Relaxed point defects in ZnS (P63mc)

Each is one defect in a periodic cell, named by the atoms that it adds and removes. Nearby atoms may have rearranged, and its site needn't be the most stable one. Unless it was free, the lattice is the bulk crystal's, which may come from another functional.

S in place of one Zn atom (S91Zn89, charge +2), relaxed in r2SCAN:
180
Lattice="11.4306 0 0 5.7153 9.8992 0 0 0 31.1328" pbc="T T T"
S 2.126 3.408 2.245
S 3.831 0.023 2.309
S 7.606 0.024 2.309
S 5.727 3.347 2.292
S 9.337 3.399 2.26
S 11.442 6.614 2.304
S 3.852 6.668 2.309
S 7.603 6.661 2.313
S 11.417 0.087 2.512
Zn 3.88 2.211 3.101
Zn 7.567 2.209 3.106
Zn 5.718 5.519 3.118
Zn 9.524 5.555 3.096
Zn 13.366 5.552 3.074
Zn 11.431 8.798 3.114
Zn 7.767 8.773 3.198
Zn 15.091 8.769 3.203
S 11.429 2.012 3.291
S 11.429 2.033 5.4
S 3.844 2.16 5.432
S 7.615 2.155 5.433
S 5.729 5.474 5.442
S 9.556 5.478 5.424
S 13.326 5.473 5.408
S 11.429 8.771 5.442
S 15.201 8.738 5.496
S 7.657 8.75 5.492
Zn 2.058 3.343 6.247
Zn 9.407 3.337 6.247
Zn 5.737 3.284 6.251
Zn 3.812 6.519 6.258
Zn 7.643 6.536 6.26
Zn 11.451 6.585 6.256
Zn 5.712 9.672 6.316
Zn 9.56 9.877 6.279
Zn 13.3 9.872 6.28
S 1.903 3.262 8.529
S 9.564 3.26 8.531
S 5.736 3.278 8.56
S 3.818 6.569 8.563
S 7.646 6.573 8.565
S 11.45 6.578 8.561
S 5.726 9.875 8.581
S 9.546 9.88 8.577
S 13.337 9.878 8.577
Zn 1.938 1.075 9.37
Zn 5.731 1.09 9.378
Zn 9.521 1.073 9.369
Zn 3.833 4.375 9.36
Zn 7.649 4.378 9.358
Zn 11.451 4.391 9.362
Zn 5.734 7.655 9.37
Zn 9.554 7.68 9.368
Zn 13.354 7.681 9.37
S 1.916 1.083 11.679
S 5.727 1.086 11.687
S 9.538 1.082 11.678
S 3.818 4.376 11.671
S 7.644 4.375 11.669
S 11.445 4.377 11.669
S 5.729 7.674 11.68
S 9.54 7.679 11.68
S 13.346 7.681 11.682
Zn 3.823 2.184 12.48
Zn 7.638 2.182 12.479
Zn 11.445 2.184 12.477
Zn 5.737 5.474 12.472
Zn 9.547 5.482 12.476
Zn 13.351 5.483 12.475
Zn 7.638 8.781 12.475
Zn 11.445 8.785 12.478
Zn 15.256 8.781 12.474
S 3.811 2.19 14.8
S 7.625 2.189 14.798
S 11.433 2.19 14.797
S 5.72 5.485 14.792
S 9.53 5.489 14.796
S 13.34 5.49 14.796
S 7.623 8.789 14.796
S 11.434 8.789 14.8
S 15.244 8.789 14.795
Zn 1.909 3.294 15.588
Zn 5.721 3.29 15.587
Zn 9.531 3.293 15.588
Zn 3.819 6.591 15.583
Zn 7.625 6.591 15.583
Zn 11.437 6.592 15.587
Zn 5.72 9.892 15.587
Zn 9.53 9.892 15.588
Zn 13.342 9.891 15.588
S 7.617 -0.001 17.913
S 5.713 3.297 17.912
S 9.522 3.297 17.913
S 13.333 3.297 17.913
S 3.808 6.595 17.91
S 7.617 6.596 17.909
S 11.427 6.596 17.912
S 9.523 9.898 17.913
S 17.143 9.898 17.912
Zn 1.905 1.101 18.697
Zn 5.715 1.102 18.7
Zn 9.526 1.101 18.697
Zn 3.811 4.4 18.696
Zn 7.62 4.401 18.697
Zn 11.431 4.4 18.696
Zn 5.716 7.7 18.691
Zn 9.524 7.7 18.693
Zn 13.337 7.7 18.691
S 1.891 1.096 21.03
S 5.702 1.1 21.034
S 9.514 1.095 21.031
S 3.796 4.399 21.03
S 7.608 4.399 21.031
S 11.417 4.396 21.028
S 5.701 7.697 21.024
S 9.51 7.698 21.026
S 13.324 7.7 21.024
Zn 5.697 3.299 21.801
Zn 9.509 3.293 21.796
Zn 13.319 3.293 21.796
Zn 7.602 6.598 21.795
Zn 11.415 6.597 21.784
Zn 15.223 6.598 21.794
Zn 9.508 9.894 21.798
Zn 13.32 9.894 21.799
Zn 17.13 9.891 21.799
S 3.79 0.012 24.131
S 7.606 0.016 24.132
S 11.413 0.012 24.132
S 5.698 3.32 24.134
S 9.51 3.312 24.128
S 13.318 3.314 24.128
S 7.603 6.616 24.129
S 11.414 6.615 24.116
S 15.222 6.618 24.127
Zn 3.789 2.213 24.873
Zn 7.599 2.216 24.876
Zn 11.412 2.211 24.876
Zn 5.691 5.52 24.881
Zn 9.509 5.513 24.866
Zn 13.313 5.515 24.868
Zn 7.597 8.812 24.885
Zn 11.411 8.811 24.868
Zn 15.22 8.813 24.885
S 3.798 2.227 27.223
S 7.603 2.225 27.226
S 11.418 2.215 27.229
S 5.7 5.539 27.234
S 9.513 5.52 27.216
S 13.317 5.523 27.216
S 7.607 8.82 27.239
S 11.416 8.825 27.216
S 15.226 8.824 27.238
Zn 1.898 1.122 27.965
Zn 5.696 1.118 27.97
Zn 9.5 1.124 27.966
Zn 3.789 4.427 27.96
Zn 7.602 4.426 27.961
Zn 11.411 4.418 27.963
Zn 5.696 7.731 27.996
Zn 9.518 7.714 27.965
Zn 13.31 7.718 27.966
S 5.713 1.14 30.329
S 1.931 1.153 30.347
S 9.496 1.153 30.347
S 11.429 4.432 30.325
S 3.824 4.461 30.313
S 7.604 4.451 30.318
S 9.528 7.729 30.323
S 13.326 7.728 30.324
S 5.717 7.763 30.384
Zn 11.43 0.093 30.925
Zn 3.831 0.015 31.085
Zn 7.591 0.016 31.085
Zn 5.705 3.334 31.079
Zn 9.514 3.364 31.069
Zn 13.345 3.371 31.066
Zn 7.636 6.639 31.084
Zn 11.424 6.624 31.085
Zn 15.22 6.646 31.084

S in place of one Zn atom (S91Zn89, charge +1, atomic moments summing to 0.7 μB), relaxed in r2SCAN:
180
Lattice="11.4306 0 0 5.7153 9.8992 0 0 0 31.1328" pbc="T T T"
S 2.112 3.477 2.218
S 3.79 0.038 2.322
S 7.596 0.026 2.321
S 5.743 3.35 2.294
S 9.426 3.374 2.264
S 7.622 6.625 2.317
S 11.431 6.642 2.312
S 3.845 6.659 2.31
S 17.108 9.869 2.493
Zn 3.854 2.249 3.072
Zn 7.61 2.23 3.083
Zn 5.72 5.52 3.122
Zn 9.541 5.515 3.088
Zn 13.346 5.583 3.091
Zn 11.399 8.824 3.112
Zn 7.701 8.758 3.172
Zn 15.09 8.764 3.199
S 11.676 1.893 3.373
S 3.822 2.165 5.417
S 7.602 2.169 5.426
S 9.549 5.471 5.43
S 13.321 5.463 5.43
S 11.432 8.774 5.445
S 11.401 2.04 5.521
S 5.723 5.478 5.454
S 15.204 8.748 5.502
S 7.648 8.754 5.484
Zn 1.993 3.295 6.237
Zn 5.714 3.283 6.241
Zn 9.429 3.312 6.237
Zn 11.443 6.585 6.249
Zn 3.803 6.529 6.251
Zn 7.645 6.543 6.251
Zn 5.717 9.688 6.332
Zn 9.556 9.882 6.257
Zn 13.31 9.889 6.264
S 1.894 3.266 8.54
S 9.543 3.264 8.543
S 5.718 3.277 8.56
S 3.802 6.562 8.564
S 7.635 6.566 8.566
S 11.437 6.577 8.563
S 5.718 9.849 8.613
S 9.536 9.879 8.568
S 13.328 9.879 8.572
Zn 1.927 1.075 9.361
Zn 5.72 1.09 9.369
Zn 9.516 1.073 9.361
Zn 3.814 4.37 9.358
Zn 7.631 4.372 9.356
Zn 11.436 4.388 9.359
Zn 5.72 7.631 9.378
Zn 9.539 7.681 9.359
Zn 13.341 7.681 9.361
S 1.904 1.079 11.677
S 5.715 1.082 11.685
S 9.529 1.081 11.677
S 3.807 4.375 11.675
S 7.628 4.375 11.673
S 11.431 4.379 11.674
S 5.718 7.673 11.689
S 9.528 7.68 11.677
S 13.336 7.68 11.68
Zn 3.812 2.182 12.476
Zn 7.626 2.182 12.475
Zn 11.435 2.184 12.477
Zn 5.721 5.473 12.473
Zn 9.531 5.485 12.476
Zn 13.339 5.484 12.475
Zn 7.628 8.781 12.477
Zn 11.435 8.783 12.477
Zn 15.244 8.782 12.475
S 3.81 2.19 14.797
S 7.62 2.189 14.796
S 11.43 2.192 14.798
S 5.715 5.483 14.795
S 9.526 5.488 14.797
S 13.336 5.489 14.797
S 7.62 8.79 14.8
S 11.431 8.792 14.799
S 15.241 8.79 14.797
Zn 1.909 3.294 15.586
Zn 5.719 3.29 15.59
Zn 9.527 3.293 15.586
Zn 3.815 6.592 15.582
Zn 7.622 6.591 15.581
Zn 11.434 6.594 15.582
Zn 5.718 9.894 15.585
Zn 9.529 9.893 15.587
Zn 13.34 9.893 15.588
S 11.429 -0.001 17.909
S 5.713 3.296 17.913
S 9.523 3.298 17.91
S 13.332 3.298 17.91
S 3.807 6.595 17.906
S 7.619 6.595 17.905
S 11.427 6.595 17.905
S 9.523 9.897 17.91
S 13.333 9.897 17.912
Zn 1.906 1.101 18.691
Zn 5.715 1.1 18.694
Zn 9.526 1.101 18.691
Zn 3.81 4.4 18.692
Zn 7.621 4.4 18.691
Zn 11.431 4.401 18.691
Zn 5.716 7.7 18.683
Zn 9.526 7.699 18.685
Zn 13.336 7.699 18.685
S 1.895 1.097 21.023
S 5.707 1.1 21.026
S 9.517 1.097 21.022
S 3.801 4.401 21.024
S 7.611 4.399 21.023
S 11.421 4.399 21.022
S 5.705 7.701 21.014
S 9.516 7.701 21.017
S 13.328 7.701 21.016
Zn 5.702 3.298 21.793
Zn 9.513 3.295 21.789
Zn 13.323 3.295 21.788
Zn 7.607 6.6 21.781
Zn 11.418 6.599 21.78
Zn 15.228 6.601 21.785
Zn 9.513 9.895 21.791
Zn 13.324 9.895 21.793
Zn 17.133 9.895 21.792
S 3.8 0.011 24.122
S 7.616 0.014 24.125
S 11.422 0.015 24.125
S 5.706 3.317 24.125
S 9.517 3.31 24.121
S 13.329 3.311 24.119
S 7.618 6.619 24.112
S 11.423 6.617 24.111
S 15.231 6.617 24.117
Zn 3.799 2.209 24.88
Zn 7.607 2.212 24.882
Zn 11.42 2.213 24.882
Zn 5.707 5.52 24.868
Zn 9.517 5.511 24.867
Zn 13.322 5.511 24.868
Zn 7.607 8.812 24.887
Zn 11.42 8.812 24.878
Zn 15.231 8.811 24.888
S 3.808 2.235 27.222
S 7.608 2.228 27.224
S 11.421 2.22 27.226
S 9.521 5.527 27.206
S 13.335 5.524 27.207
S 5.718 5.552 27.21
S 7.618 8.828 27.232
S 11.427 8.826 27.219
S 15.238 8.825 27.233
Zn 1.903 1.129 27.978
Zn 5.701 1.121 27.989
Zn 9.506 1.125 27.983
Zn 3.817 4.44 27.966
Zn 7.61 4.432 27.965
Zn 11.422 4.426 27.965
Zn 5.712 7.737 28.009
Zn 9.524 7.718 27.978
Zn 13.323 7.716 27.978
S 5.706 1.143 30.337
S 1.92 1.155 30.344
S 11.429 4.447 30.308
S 3.832 4.466 30.301
S 7.618 4.453 30.308
S 9.528 7.737 30.325
S 13.328 7.736 30.327
S 9.505 1.148 30.351
S 5.725 7.772 30.383
Zn 11.43 0.09 31.003
Zn 3.815 0.02 31.108
Zn 7.592 0.021 31.106
Zn 5.716 3.349 31.087
Zn 9.522 3.366 31.089
Zn 13.346 3.38 31.058
Zn 7.636 6.635 31.102
Zn 11.424 6.63 31.102
Zn 15.226 6.648 31.095

Zn in place of one S atom (S89Zn91, charge +2), relaxed in r2SCAN:
180
Lattice="11.4306 0 0 5.7153 9.8992 0 0 0 31.1328" pbc="T T T"
S 0.006 0.003 2.342
S 3.815 0.002 2.32
S 7.617 0.003 2.318
S 1.91 3.303 2.319
S 5.716 3.298 2.313
S 9.519 3.308 2.319
S 3.813 6.593 2.317
S 7.622 6.588 2.317
S 11.435 6.601 2.32
Zn 11.425 2.226 3.033
Zn 7.64 8.778 3.033
Zn 15.222 8.785 3.027
Zn 3.812 2.2 3.059
Zn 7.614 2.201 3.06
Zn 5.714 5.488 3.059
Zn 9.531 5.502 3.068
Zn 13.332 5.501 3.067
Zn 11.43 8.793 3.066
S 3.826 2.209 5.425
S 7.621 2.217 5.427
S 11.442 2.25 5.44
S 5.728 5.495 5.425
S 9.539 5.513 5.435
S 13.34 5.518 5.436
S 7.66 8.789 5.439
S 11.444 8.803 5.435
S 15.214 8.784 5.434
Zn 0.006 0.011 5.678
Zn 3.851 0.034 6.174
Zn 7.611 0.04 6.173
Zn 1.958 3.327 6.172
Zn 5.722 3.308 6.201
Zn 9.505 3.323 6.175
Zn 3.838 6.572 6.173
Zn 7.623 6.577 6.176
Zn 11.44 6.613 6.207
Zn 0.002 0.004 8.492
S 5.712 3.299 8.546
S 9.542 3.327 8.531
S 13.318 3.321 8.531
S 7.649 6.599 8.532
S 11.431 6.601 8.545
S 15.218 6.604 8.532
S 9.535 9.875 8.533
S 13.329 9.875 8.533
Zn 5.717 1.11 9.358
Zn 3.818 4.397 9.356
Zn 7.612 4.394 9.358
Zn 11.433 4.438 9.388
Zn 9.557 7.683 9.386
Zn 13.309 7.682 9.387
Zn 2.245 1.298 9.49
Zn 9.168 1.313 9.499
Zn 5.72 7.286 9.5
S 1.898 1.093 11.706
S 5.714 1.103 11.671
S 9.528 1.094 11.706
S 3.811 4.402 11.669
S 7.62 4.402 11.67
S 11.428 4.405 11.685
S 5.713 7.707 11.707
S 9.531 7.696 11.682
S 13.326 7.695 11.683
Zn 3.836 2.219 12.524
Zn 7.597 2.221 12.525
Zn 11.431 2.237 12.509
Zn 5.719 5.473 12.525
Zn 9.526 5.503 12.5
Zn 13.34 5.499 12.498
Zn 7.655 8.78 12.511
Zn 11.431 8.809 12.499
Zn 15.206 8.78 12.51
S 3.806 2.199 14.814
S 7.621 2.198 14.814
S 11.426 2.199 14.802
S 5.712 5.502 14.814
S 9.523 5.499 14.799
S 13.333 5.5 14.798
S 7.616 8.799 14.803
S 11.428 8.799 14.799
S 15.239 8.8 14.803
Zn 11.431 0.003 15.608
Zn 5.716 3.302 15.612
Zn 9.528 3.308 15.613
Zn 13.333 3.308 15.609
Zn 7.627 6.602 15.61
Zn 11.431 6.602 15.606
Zn 15.235 6.602 15.611
Zn 9.529 9.897 15.61
Zn 13.333 9.896 15.612
S 3.806 -0.001 17.914
S 1.904 3.297 17.913
S 5.709 3.298 17.913
S 9.521 3.299 17.917
S 7.616 6.597 17.913
S 11.425 6.598 17.912
S 15.238 6.597 17.914
S 13.331 9.897 17.916
S 17.142 9.896 17.912
Zn 1.904 1.1 18.712
Zn 5.714 1.101 18.713
Zn 9.526 1.1 18.711
Zn 3.809 4.401 18.715
Zn 7.618 4.401 18.712
Zn 11.432 4.401 18.71
Zn 5.715 7.7 18.713
Zn 9.524 7.701 18.712
Zn 13.334 7.699 18.711
S 1.896 1.089 21.031
S 5.707 1.089 21.031
S 9.516 1.09 21.029
S 3.8 4.389 21.033
S 7.614 4.389 21.031
S 11.42 4.39 21.028
S 5.706 7.688 21.032
S 9.517 7.687 21.03
S 13.326 7.689 21.029
Zn 5.704 3.286 21.812
Zn 9.515 3.286 21.815
Zn 13.322 3.286 21.814
Zn 7.609 6.586 21.812
Zn 11.419 6.585 21.815
Zn 15.228 6.586 21.813
Zn 9.514 9.884 21.811
Zn 13.325 9.885 21.813
Zn 17.134 9.886 21.811
S 5.711 3.296 24.138
S 9.522 3.295 24.14
S 13.331 3.294 24.14
S 7.615 6.597 24.138
S 11.427 6.596 24.14
S 15.238 6.598 24.138
S 5.712 9.894 24.136
S 9.521 9.896 24.136
S 13.332 9.894 24.139
Zn 3.804 2.193 24.91
Zn 7.614 2.192 24.909
Zn 11.424 2.192 24.91
Zn 5.708 5.494 24.909
Zn 9.518 5.494 24.907
Zn 13.33 5.493 24.906
Zn 7.614 8.794 24.911
Zn 11.424 8.793 24.907
Zn 15.235 8.794 24.91
S 3.809 2.2 27.245
S 7.622 2.199 27.244
S 11.432 2.2 27.245
S 5.717 5.501 27.244
S 9.527 5.5 27.24
S 13.335 5.5 27.239
S 7.62 8.799 27.246
S 11.432 8.798 27.242
S 15.241 8.8 27.246
Zn 1.903 1.097 27.996
Zn 5.714 1.097 27.989
Zn 9.525 1.098 27.996
Zn 3.807 4.399 27.989
Zn 7.62 4.398 27.99
Zn 11.429 4.398 27.993
Zn 5.713 7.698 27.997
Zn 9.525 7.697 27.992
Zn 13.334 7.696 27.993
S 5.714 1.1 30.34
S 3.811 4.397 30.341
S 7.62 4.398 30.34
S 11.43 4.4 30.346
S 9.526 7.697 30.344
S 13.337 7.7 30.346
S 1.907 1.101 30.351
S 9.526 1.099 30.351
S 5.715 7.699 30.352
Zn 5.713 3.296 31.088
Zn 9.521 3.3 31.089
Zn 13.333 3.301 31.089
Zn 3.806 6.592 31.088
Zn 7.62 6.593 31.088
Zn 11.429 6.597 31.092
Zn 5.715 9.897 31.088
Zn 9.527 9.894 31.09
Zn 13.329 9.896 31.089

Zn in place of one S atom (S89Zn91, charge -2), relaxed in r2SCAN:
180
Lattice="11.4306 0 0 5.7153 9.8992 0 0 0 31.1328" pbc="T T T"
Zn 0.012 0.009 0.041
Zn 7.563 0.014 0.022
Zn 9.513 3.334 0.011
Zn 11.432 6.688 0.065
S 5.701 3.31 2.329
S 13.322 3.314 2.349
S 7.617 6.615 2.328
S 15.227 6.615 2.33
S 3.809 0.018 2.366
S 7.587 0.009 2.39
S 9.509 3.319 2.385
S 11.419 6.641 2.418
S 5.719 9.892 2.398
Zn 3.789 2.217 3.103
Zn 7.598 2.214 3.116
Zn 11.419 2.208 3.112
Zn 5.705 5.51 3.073
Zn 9.507 5.515 3.123
Zn 13.324 5.507 3.106
Zn 7.63 8.8 3.124
Zn 15.218 8.808 3.112
Zn 11.403 8.823 3.166
S 5.72 5.52 5.443
S 3.814 2.222 5.467
S 7.619 2.22 5.477
S 11.434 2.216 5.476
S 9.527 5.52 5.482
S 13.342 5.517 5.47
S 7.631 8.811 5.482
S 11.43 8.819 5.511
S 15.238 8.811 5.475
Zn 3.813 0.032 6.241
Zn 7.628 0.025 6.239
Zn 11.437 0.015 6.223
Zn 5.718 3.33 6.227
Zn 9.531 3.321 6.23
Zn 13.343 3.322 6.229
Zn 3.821 6.614 6.229
Zn 7.622 6.615 6.236
Zn 11.44 6.615 6.239
S 0.004 0.006 8.568
S 3.81 0.01 8.581
S 7.627 0.008 8.58
S 1.909 3.305 8.571
S 5.718 3.308 8.57
S 9.529 3.304 8.572
S 3.816 6.605 8.572
S 7.621 6.603 8.577
S 11.434 6.603 8.581
Zn 1.907 1.111 9.346
Zn 5.722 1.112 9.343
Zn 9.536 1.109 9.344
Zn 3.816 4.408 9.341
Zn 7.628 4.405 9.342
Zn 11.438 4.404 9.341
Zn 5.721 7.71 9.343
Zn 9.531 7.708 9.342
Zn 13.344 7.707 9.342
S 1.907 1.104 11.674
S 5.719 1.103 11.673
S 9.533 1.106 11.672
S 3.813 4.402 11.67
S 7.625 4.4 11.671
S 11.435 4.399 11.669
S 5.718 7.703 11.672
S 9.528 7.701 11.672
S 13.34 7.702 11.671
Zn 7.63 2.203 12.449
Zn 5.722 5.504 12.447
Zn 9.535 5.503 12.448
Zn 13.341 5.504 12.446
Zn 11.437 8.804 12.45
Zn 15.247 8.809 12.447
Zn 3.816 2.205 12.451
Zn 11.439 2.207 12.458
Zn 7.627 8.807 12.451
S 3.811 2.194 14.769
S 7.633 2.194 14.766
S 11.439 2.201 14.774
S 5.718 5.497 14.765
S 9.538 5.497 14.766
S 13.333 5.498 14.764
S 7.627 8.799 14.769
S 11.438 8.799 14.77
S 15.244 8.805 14.765
Zn 5.726 3.293 15.54
Zn 7.633 6.597 15.546
Zn 15.241 6.605 15.54
Zn 0.008 0.002 15.559
Zn 7.627 0.001 15.571
Zn 1.915 3.305 15.566
Zn 9.536 3.302 15.562
Zn 11.439 6.607 15.57
Zn 9.538 9.898 15.566
S 5.729 3.28 17.846
S 3.811 6.598 17.847
S 1.917 3.296 17.873
S 9.537 3.296 17.869
S 7.642 6.591 17.854
S 11.441 6.604 17.879
S 5.724 9.892 17.866
S 9.546 9.888 17.875
S 13.339 9.889 17.879
Zn 3.845 4.403 18.648
Zn 5.732 7.679 18.645
Zn 1.927 1.09 18.665
Zn 5.73 1.098 18.701
Zn 9.533 1.097 18.674
Zn 7.622 4.396 18.662
Zn 11.443 4.407 18.677
Zn 9.538 7.695 18.701
Zn 13.353 7.696 18.702
S 3.869 4.4 20.946
S 5.72 7.643 20.943
S 1.919 1.09 20.966
S 5.719 1.074 21.009
S 9.521 1.087 20.973
S 7.599 4.379 20.962
S 11.429 4.389 20.975
S 9.529 7.678 21.009
S 13.342 7.679 21.012
Zn 1.947 3.317 21.713
Zn 5.717 9.847 21.707
Zn 5.72 3.266 21.843
Zn 9.499 3.297 21.787
Zn 3.818 6.569 21.824
Zn 7.614 6.56 21.807
Zn 11.432 6.567 21.826
Zn 9.517 9.881 21.821
Zn 13.345 9.881 21.826
S 2.017 3.338 23.972
S 5.741 9.797 23.972
S 9.574 3.276 24.053
S 7.63 6.542 24.105
S 3.817 6.587 24.133
S 11.446 6.585 24.132
S 9.53 9.894 24.126
S 13.353 9.895 24.132
S 5.756 3.242 24.154
Zn 11.617 2.088 24.806
Zn 9.55 5.433 24.932
Zn 5.713 5.453 24.917
Zn 7.616 8.757 24.877
Zn 11.434 8.788 24.924
Zn 15.278 8.807 24.918
Zn 3.787 2.204 24.982
Zn 7.719 2.205 24.986
Zn 13.335 5.449 24.961
Zn 11.394 2.536 27.005
S 5.665 5.391 27.244
S 9.426 5.651 27.24
S 7.589 8.68 27.192
S 15.256 8.8 27.24
S 11.437 8.853 27.247
S 3.654 2.116 27.284
S 7.785 2.138 27.301
S 13.282 5.538 27.277
Zn 5.716 1.21 27.933
Zn 3.701 4.318 27.967
Zn 7.642 4.346 27.965
Zn 5.679 7.595 27.958
Zn 13.352 7.723 27.972
Zn 9.524 7.787 28.027
Zn 1.225 0.81 28.063
Zn 11.208 4.452 28.17
Zn 10.135 0.984 28.311
S 5.702 1.125 30.337
S 3.782 4.413 30.348
S 7.611 4.412 30.349
S 5.699 7.715 30.344
S 1.898 1.109 30.402
S 9.523 7.742 30.385
S 13.324 7.741 30.354
S 11.402 4.514 30.522
S 9.492 1.099 30.552
Zn 3.796 0.046 31.126
Zn 5.691 3.316 31.087
Zn 13.296 3.316 31.096
Zn 7.605 6.613 31.082
Zn 15.217 6.613 31.087

Zn in place of one S atom (S89Zn91, charge +1, atomic moments summing to 0.5 μB), relaxed in r2SCAN:
180
Lattice="11.4306 0 0 5.7153 9.8992 0 0 0 31.1328" pbc="T T T"
S 3.817 0.001 2.312
S 7.621 0.004 2.315
S 1.908 3.304 2.312
S 5.718 3.298 2.31
S 9.524 3.305 2.308
S 3.815 6.594 2.312
S 7.623 6.589 2.306
S 11.441 6.607 2.308
S 5.721 9.898 2.333
Zn 3.81 2.2 3.073
Zn 7.619 2.202 3.082
Zn 11.426 2.216 3.059
Zn 5.716 5.491 3.079
Zn 9.536 5.504 3.07
Zn 13.334 5.501 3.085
Zn 7.638 8.779 3.055
Zn 11.432 8.798 3.088
Zn 15.226 8.786 3.06
S 3.827 2.214 5.428
S 7.63 2.219 5.435
S 11.433 2.23 5.442
S 5.736 5.501 5.432
S 9.557 5.516 5.415
S 13.349 5.51 5.439
S 7.663 8.779 5.435
S 11.447 8.816 5.444
S 15.22 8.785 5.447
Zn 5.731 9.892 5.81
Zn 3.84 0.034 6.202
Zn 7.617 0.043 6.236
Zn 1.939 3.314 6.197
Zn 5.731 3.313 6.234
Zn 9.516 3.338 6.219
Zn 3.841 6.574 6.233
Zn 7.649 6.57 6.217
Zn 11.45 6.619 6.228
S 13.315 3.317 8.542
S 9.508 3.412 8.54
S 7.7 6.531 8.539
S 9.521 9.879 8.547
S 7.642 0.025 8.569
S 5.69 3.286 8.568
S 3.819 6.595 8.563
S 11.467 6.625 8.557
Zn 17.051 9.841 8.612
Zn 5.813 7.517 9.346
Zn 5.726 1.094 9.36
Zn 9.444 1.295 9.369
Zn 3.809 4.41 9.361
Zn 7.584 4.382 9.379
Zn 11.424 4.444 9.367
Zn 9.555 7.674 9.366
Zn 13.358 7.722 9.364
Zn 2.169 1.265 9.467
S 1.873 1.085 11.7
S 5.693 1.094 11.679
S 9.51 1.108 11.677
S 3.794 4.389 11.679
S 7.599 4.387 11.692
S 11.423 4.414 11.68
S 5.707 7.688 11.663
S 9.526 7.692 11.679
S 13.333 7.703 11.68
Zn 3.809 2.204 12.496
Zn 7.598 2.193 12.491
Zn 11.399 2.23 12.478
Zn 5.7 5.491 12.486
Zn 9.51 5.496 12.481
Zn 13.333 5.509 12.482
Zn 7.618 8.762 12.477
Zn 11.431 8.797 12.483
Zn 15.237 8.8 12.472
S 3.801 2.196 14.806
S 7.608 2.197 14.806
S 11.423 2.202 14.796
S 5.704 5.497 14.802
S 9.518 5.497 14.8
S 13.329 5.5 14.799
S 7.613 8.795 14.795
S 11.426 8.796 14.8
S 15.239 8.8 14.793
Zn 11.428 0.003 15.592
Zn 5.71 3.302 15.601
Zn 9.519 3.301 15.595
Zn 13.33 3.306 15.595
Zn 7.616 6.598 15.593
Zn 11.426 6.6 15.595
Zn 15.236 6.605 15.594
Zn 9.523 9.894 15.593
Zn 13.336 9.897 15.594
S 5.707 3.296 17.919
S 9.519 3.297 17.914
S 13.329 3.296 17.914
S 7.613 6.597 17.912
S 11.423 6.596 17.915
S 15.235 6.601 17.913
S 9.518 9.895 17.913
S 13.332 9.894 17.913
S 17.139 9.895 17.911
Zn 1.901 1.099 18.703
Zn 5.713 1.097 18.702
Zn 9.523 1.099 18.704
Zn 3.805 4.403 18.702
Zn 7.617 4.4 18.704
Zn 11.427 4.399 18.704
Zn 5.713 7.7 18.706
Zn 9.521 7.698 18.704
Zn 13.332 7.698 18.704
S 1.896 1.089 21.03
S 5.704 1.087 21.029
S 9.516 1.087 21.031
S 3.799 4.387 21.029
S 7.609 4.387 21.032
S 11.421 4.387 21.031
S 5.704 7.688 21.033
S 9.516 7.688 21.031
S 13.324 7.688 21.031
Zn 5.701 3.283 21.81
Zn 9.512 3.284 21.81
Zn 13.323 3.284 21.813
Zn 7.607 6.584 21.809
Zn 11.417 6.584 21.811
Zn 15.226 6.583 21.809
Zn 9.512 9.884 21.811
Zn 13.322 9.884 21.809
Zn 17.134 9.885 21.81
S 5.712 3.295 24.138
S 9.519 3.296 24.137
S 13.329 3.295 24.141
S 7.613 6.594 24.136
S 11.426 6.594 24.138
S 15.237 6.597 24.136
S 9.52 9.895 24.139
S 13.33 9.894 24.137
S 17.141 9.893 24.137
Zn 3.803 2.193 24.91
Zn 7.613 2.191 24.911
Zn 11.421 2.191 24.91
Zn 5.707 5.492 24.911
Zn 9.517 5.493 24.909
Zn 13.329 5.493 24.909
Zn 7.613 8.791 24.91
Zn 11.423 8.791 24.909
Zn 15.233 8.793 24.91
S 3.806 2.196 27.242
S 7.621 2.195 27.243
S 11.431 2.198 27.241
S 5.714 5.499 27.243
S 9.526 5.497 27.24
S 13.334 5.497 27.24
S 7.619 8.798 27.241
S 11.429 8.797 27.239
S 15.24 8.797 27.242
Zn 1.9 1.094 28.007
Zn 5.711 1.095 27.999
Zn 9.525 1.094 28.005
Zn 3.806 4.394 28
Zn 7.618 4.394 27.997
Zn 11.427 4.395 28.002
Zn 5.712 7.696 28.004
Zn 9.522 7.695 28
Zn 13.332 7.695 27.999
S 1.906 1.099 30.349
S 5.717 1.101 30.338
S 9.527 1.097 30.345
S 3.813 4.399 30.34
S 7.621 4.398 30.336
S 11.431 4.402 30.342
S 5.715 7.701 30.345
S 9.526 7.698 30.339
S 13.34 7.701 30.338
Zn 5.715 3.297 31.097
Zn 9.523 3.298 31.095
Zn 13.334 3.3 31.096
Zn 3.808 6.595 31.097
Zn 7.619 6.594 31.093
Zn 11.432 6.601 31.096
Zn 5.714 9.896 31.103
Zn 9.527 9.895 31.097
Zn 13.332 9.897 31.099
